Relaxed structures from a DFT study of C on O's site next to interstitial H in HfZrO4 (Pc); polar orthorhombic phase, Hf and Zr in alternate (001) planes, at a 4-fold site of O

They can include metastable forms, forms that only their symmetry keeps from distorting, and reference structures, such as a clean host or a free molecule. Many lattices were held, and may come from another functional. Learned potentials proposed many of the starting structures, and made any amorphous part.

A supercell with the defect (1 C, 1 H, 16 Hf, 63 O and 16 Zr atoms, charge -3), relaxed in r2SCAN:
97
Lattice="10.5309 0 -0.0159 -0.0154 5.0511 10.1562 5.2654 -10.1022 -0.008" pbc="T T T"
Hf 10.729 -8.913 -0.014
Hf 8.096 -6.219 0.026
Hf 13.36 -6.232 -0.003
Hf 5.485 -3.88 0.036
Hf 10.707 -3.881 -0.004
Hf 2.82 -1.184 -0.003
O 9.304 0.197 1.13
O 1.426 -0.163 1.222
O 6.693 -0.23 1.223
O 4.061 0.184 1.241
O 11.984 -5.265 1.251
O 6.741 -5.209 1.279
O 4.076 -4.854 1.264
O 9.387 -4.892 1.293
O 8.598 -2.205 1.584
O 11.274 -2.894 1.743
O 11.186 -7.954 1.787
O 5.954 -7.924 1.779
O 8.586 -7.241 1.81
O 13.871 -7.202 1.818
O 3.33 -2.154 1.821
O 5.977 -2.889 1.859
Zr 12.966 -3.847 2.508
Zr 5.137 -1.165 2.52
Zr 10.293 -1.114 2.492
Zr 2.47 1.157 2.517
Zr 10.38 -6.28 2.559
Zr 5.122 -6.232 2.553
Zr 7.807 1.112 2.559
Zr 7.86 -3.748 2.661
O 6.465 -5.21 3.825
O 11.705 -5.185 3.806
O 9.05 -5.035 3.818
O 3.828 -4.841 3.801
O 1.327 -0.266 3.787
O 6.444 -0.169 3.787
C 9.19 0.147 3.795
O 3.874 0.207 3.803
O 9.538 -2.607 3.882
O 7.138 -7.928 4.302
O 12.395 -7.854 4.339
O 9.781 -7.288 4.392
O 15.098 -7.18 4.416
O 7.115 -2.823 4.42
O 12.384 -2.843 4.405
O 4.505 -2.184 4.363
Hf 13.329 -6.215 5.043
Hf 10.671 1.089 5.019
Hf 8.017 -6.278 5.072
Hf 5.417 -3.865 5.058
Hf 10.667 -3.826 5.077
Hf 8.237 -1.177 5.116
Hf 2.811 -1.141 5.059
Hf 5.46 1.149 5.057
H 10.179 -1.471 5.606
O 11.911 -5.268 6.304
O 6.654 -5.237 6.322
O 9.277 -4.838 6.324
O 14.544 -4.826 6.289
O 6.684 -0.203 6.321
O 11.972 -0.153 6.329
O 4.049 0.199 6.33
O 9.261 0.367 6.465
O 5.902 -2.912 6.927
O 3.293 -2.138 6.91
O 0.709 2.19 6.908
O 5.925 2.154 6.898
O 3.309 2.9 6.916
O 8.528 2.953 6.91
O 11.196 -2.978 6.974
O 8.517 -2.146 7.023
Zr 15.618 -6.241 7.545
Zr 10.335 -1.173 7.544
Zr 10.363 -6.226 7.587
Zr 7.715 -3.886 7.618
Zr 12.993 -3.868 7.57
Zr 5.109 -1.167 7.604
Zr 2.458 1.182 7.633
Zr 7.715 1.19 7.62
O 14.406 -4.84 8.815
O 6.488 -5.257 8.87
O 11.752 -5.233 8.853
O 9.114 -4.877 8.879
O 6.483 -0.193 8.901
O 11.75 -0.192 8.877
O 3.863 0.193 8.899
O 9.099 0.186 8.941
O 4.554 -2.172 9.442
O 7.143 2.204 9.415
O 9.814 2.849 9.358
O 7.183 -2.868 9.455
O 12.473 -2.879 9.454
O 9.813 -2.197 9.455
O 1.924 2.176 9.455
O 4.552 2.863 9.464
Hf 5.441 -3.872 10.114
Hf 8.069 3.899 10.062

A supercell with the defect (1 C, 1 H, 16 Hf, 63 O and 16 Zr atoms, charge -3), relaxed in HSE06:
97
Lattice="10.5309 0 -0.0159 -0.0154 5.0511 10.1562 5.2654 -10.1022 -0.008" pbc="T T T"
Hf 10.731 -8.903 -0.005
Hf 8.096 -6.225 0.035
Hf 13.361 -6.238 0.007
Hf 5.489 -3.873 0.047
Hf 10.706 -3.877 0.004
Hf 2.819 -1.189 0.007
O 9.32 0.18 1.141
O 1.439 -0.152 1.231
O 6.707 -0.214 1.231
O 4.074 0.174 1.247
O 6.76 -5.192 1.285
O 12.004 -5.248 1.255
O 4.096 -4.868 1.27
O 9.405 -4.907 1.293
O 8.611 -2.218 1.588
O 11.285 -2.883 1.736
O 5.965 -7.909 1.77
O 11.201 -7.929 1.768
O 8.598 -7.258 1.798
O 13.885 -7.219 1.804
O 5.987 -2.867 1.845
O 3.341 -2.169 1.807
Zr 12.967 -3.843 2.518
Zr 5.134 -1.162 2.528
Zr 10.291 -1.122 2.509
Zr 2.467 1.159 2.527
Zr 10.376 -6.28 2.564
Zr 5.118 -6.235 2.567
Zr 7.806 1.114 2.572
Zr 7.853 -3.744 2.672
O 6.444 -5.194 3.83
O 11.688 -5.176 3.806
O 9.026 -5.049 3.81
O 3.809 -4.854 3.805
O 1.317 -0.256 3.792
O 6.419 -0.14 3.777
C 9.181 0.137 3.803
O 3.856 0.196 3.806
O 9.539 -2.617 3.894
O 7.126 -7.917 4.289
O 12.389 -7.843 4.326
O 4.495 -2.192 4.345
O 9.772 -7.298 4.374
O 15.088 -7.19 4.399
O 7.106 -2.806 4.402
O 12.379 -2.835 4.387
Hf 10.662 1.085 5.024
Hf 8.014 -6.284 5.079
Hf 13.33 -6.224 5.055
Hf 5.416 -3.854 5.071
Hf 10.675 -3.828 5.087
Hf 8.245 -1.183 5.128
Hf 2.806 -1.145 5.064
Hf 5.457 1.157 5.066
H 10.185 -1.446 5.603
O 11.926 -5.258 6.312
O 6.667 -5.227 6.33
O 9.292 -4.854 6.328
O 14.559 -4.838 6.298
O 6.693 -0.193 6.325
O 11.978 -0.145 6.334
O 4.057 0.187 6.334
O 9.266 0.361 6.482
O 5.915 -2.894 6.916
O 3.306 -2.156 6.893
O 0.719 2.207 6.897
O 5.939 2.169 6.887
O 3.322 2.881 6.903
O 8.542 2.939 6.899
O 11.214 -2.962 6.956
O 8.535 -2.171 7.009
Zr 10.332 -1.177 7.548
Zr 10.36 -6.23 7.597
Zr 15.616 -6.244 7.557
Zr 7.711 -3.888 7.629
Zr 12.993 -3.868 7.58
Zr 5.103 -1.166 7.611
Zr 2.449 1.185 7.64
Zr 7.714 1.19 7.627
O 14.388 -4.854 8.822
O 6.471 -5.242 8.874
O 11.738 -5.223 8.857
O 9.096 -4.893 8.879
O 6.465 -0.179 8.901
O 11.731 -0.177 8.877
O 3.843 0.178 8.898
O 9.081 0.174 8.946
O 9.807 2.839 9.349
O 7.174 -2.859 9.442
O 12.466 -2.867 9.437
O 4.547 -2.183 9.425
O 9.806 -2.209 9.437
O 1.916 2.19 9.438
O 7.138 2.214 9.404
O 4.545 2.852 9.45
Hf 5.44 -3.867 10.127
Hf 8.068 3.894 10.078

A supercell with the defect (1 C, 1 H, 16 Hf, 63 O and 16 Zr atoms, charge -3), relaxed in PBEsol:
97
Lattice="10.5309 0 -0.0159 -0.0154 5.0511 10.1562 5.2654 -10.1022 -0.008" pbc="T T T"
Hf 10.728 -8.911 -0.016
Hf 8.096 -6.219 0.026
Hf 13.359 -6.232 -0.003
Hf 5.485 -3.881 0.037
Hf 10.707 -3.88 -0.002
Hf 2.821 -1.184 -0.002
O 9.3 0.198 1.137
O 1.424 -0.162 1.231
O 6.692 -0.229 1.23
O 4.06 0.184 1.25
O 11.982 -5.263 1.259
O 6.742 -5.205 1.288
O 4.075 -4.857 1.273
O 9.386 -4.892 1.3
O 8.6 -2.206 1.584
O 11.273 -2.89 1.748
O 5.96 -7.919 1.773
O 11.191 -7.949 1.784
O 8.591 -7.244 1.808
O 13.874 -7.208 1.814
O 3.334 -2.159 1.818
O 5.98 -2.884 1.855
Zr 12.961 -3.848 2.51
Zr 5.134 -1.164 2.52
Zr 10.285 -1.109 2.493
Zr 2.467 1.157 2.517
Zr 10.378 -6.276 2.559
Zr 5.119 -6.233 2.553
Zr 7.799 1.111 2.553
Zr 7.856 -3.746 2.662
O 6.465 -5.214 3.829
O 11.704 -5.187 3.812
O 9.054 -5.026 3.824
O 3.827 -4.842 3.805
O 1.323 -0.268 3.79
O 6.444 -0.171 3.79
O 3.872 0.208 3.808
C 9.187 0.152 3.796
O 9.53 -2.599 3.881
O 7.138 -7.932 4.297
O 12.395 -7.858 4.333
O 9.779 -7.286 4.383
O 15.097 -7.183 4.408
O 7.114 -2.824 4.413
O 12.385 -2.845 4.397
O 4.505 -2.184 4.356
Hf 13.331 -6.219 5.042
Hf 10.674 1.082 5.02
Hf 8.018 -6.28 5.071
Hf 5.418 -3.867 5.057
Hf 10.666 -3.823 5.078
Hf 8.24 -1.179 5.115
Hf 2.813 -1.143 5.058
Hf 5.46 1.149 5.056
H 10.194 -1.458 5.587
O 11.912 -5.267 6.313
O 6.654 -5.238 6.329
O 9.279 -4.842 6.334
O 14.545 -4.83 6.298
O 6.682 -0.204 6.329
O 11.971 -0.157 6.339
O 4.047 0.198 6.339
O 9.259 0.363 6.469
O 5.908 -2.909 6.923
O 3.3 -2.145 6.906
O 0.712 2.191 6.906
O 5.93 2.159 6.892
O 3.313 2.894 6.913
O 8.534 2.946 6.906
O 11.201 -2.97 6.966
O 8.528 -2.155 7.011
Zr 15.615 -6.24 7.544
Zr 10.334 -1.168 7.544
Zr 10.361 -6.225 7.588
Zr 7.713 -3.888 7.616
Zr 12.99 -3.871 7.57
Zr 5.106 -1.168 7.604
Zr 2.456 1.182 7.634
Zr 7.708 1.188 7.618
O 14.405 -4.839 8.818
O 6.487 -5.258 8.873
O 11.749 -5.233 8.857
O 9.112 -4.876 8.884
O 6.48 -0.194 8.905
O 11.748 -0.192 8.882
O 3.861 0.193 8.903
O 9.097 0.187 8.942
O 7.184 -2.868 9.446
O 12.472 -2.881 9.446
O 4.554 -2.17 9.436
O 9.812 -2.194 9.446
O 7.143 2.202 9.409
O 9.814 2.852 9.355
O 1.924 2.174 9.452
O 4.552 2.864 9.458
Hf 5.443 -3.873 10.112
Hf 8.07 3.899 10.059

A supercell with the defect (1 C, 1 H, 16 Hf, 63 O and 16 Zr atoms, charge -3), relaxed in RPBE:
97
Lattice="10.5309 0 -0.0159 -0.0154 5.0511 10.1562 5.2654 -10.1022 -0.008" pbc="T T T"
Hf 8.095 -6.216 0.018
Hf 13.357 -6.23 -0.013
Hf 5.482 -3.883 0.028
Hf 10.707 -3.881 -0.011
O 9.286 0.216 1.125
O 11.963 -5.279 1.249
O 1.41 -0.175 1.218
O 6.679 -0.243 1.22
O 4.046 0.196 1.239
O 6.723 -5.221 1.279
O 9.367 -4.876 1.294
O 4.055 -4.84 1.263
O 8.586 -2.194 1.586
O 11.178 -7.971 1.813
O 5.945 -7.934 1.794
O 8.576 -7.23 1.829
O 13.856 -7.19 1.839
O 11.267 -2.899 1.757
O 3.323 -2.143 1.84
O 5.968 -2.901 1.881
Zr 10.38 -6.276 2.548
Zr 5.118 -6.228 2.54
Zr 12.963 -3.85 2.497
Zr 5.137 -1.161 2.51
Zr 10.287 -1.104 2.477
Zr 7.808 1.107 2.55
Zr 2.465 1.153 2.506
Zr 7.858 -3.748 2.652
O 6.48 -5.231 3.815
O 11.718 -5.2 3.799
O 9.069 -5.018 3.818
O 3.841 -4.828 3.792
O 1.33 -0.288 3.774
O 6.468 -0.2 3.787
O 3.887 0.221 3.793
C 9.198 0.156 3.782
O 9.538 -2.59 3.871
O 1.894 2.148 4.323
O 12.417 -7.882 4.357
O 9.801 -7.268 4.408
O 15.115 -7.167 4.428
O 12.401 -2.863 4.419
O 7.133 -2.848 4.439
O 4.524 -2.166 4.379
Hf 13.328 -6.215 5.032
Hf 5.418 -3.873 5.048
Hf 5.464 1.143 5.047
Hf 10.672 1.085 5.009
Hf 8.019 -6.28 5.062
Hf 10.66 -3.822 5.069
Hf 8.241 -1.174 5.101
Hf 2.814 -1.142 5.052
H 10.186 -1.476 5.596
O 11.894 -5.28 6.299
O 6.64 -5.25 6.318
O 9.261 -4.826 6.323
O 14.527 -4.817 6.285
O 6.669 -0.218 6.322
O 11.961 -0.166 6.329
O 4.035 0.211 6.329
O 9.248 0.372 6.449
O 5.89 -2.925 6.949
O 3.282 -2.127 6.933
O 5.911 2.143 6.914
O 0.698 2.175 6.929
O 3.296 2.911 6.935
O 8.517 2.962 6.929
O 11.18 -2.984 6.99
O 8.508 -2.133 7.036
Zr 15.615 -6.239 7.533
Zr 10.333 -1.167 7.538
Zr 10.358 -6.222 7.575
Zr 7.712 -3.887 7.605
Zr 12.987 -3.872 7.558
Zr 5.106 -1.164 7.595
Zr 2.457 1.178 7.624
Zr 7.705 1.187 7.611
O 11.759 -5.245 8.842
O 14.419 -4.821 8.803
O 6.501 -5.274 8.859
O 9.125 -4.858 8.872
O 6.493 -0.209 8.895
O 11.762 -0.21 8.87
O 3.877 0.21 8.892
O 9.11 0.201 8.928
O 7.157 2.184 9.423
O 9.832 2.871 9.369
O 7.203 -2.887 9.467
O 12.489 -2.9 9.466
O 9.831 -2.172 9.471
O 4.572 -2.148 9.46
O 1.943 2.153 9.47
O 4.569 2.884 9.477
Hf 8.07 3.902 10.045
Hf 5.444 -3.873 10.1
Hf 10.713 -3.863 10.135
Hf 2.805 3.869 10.144
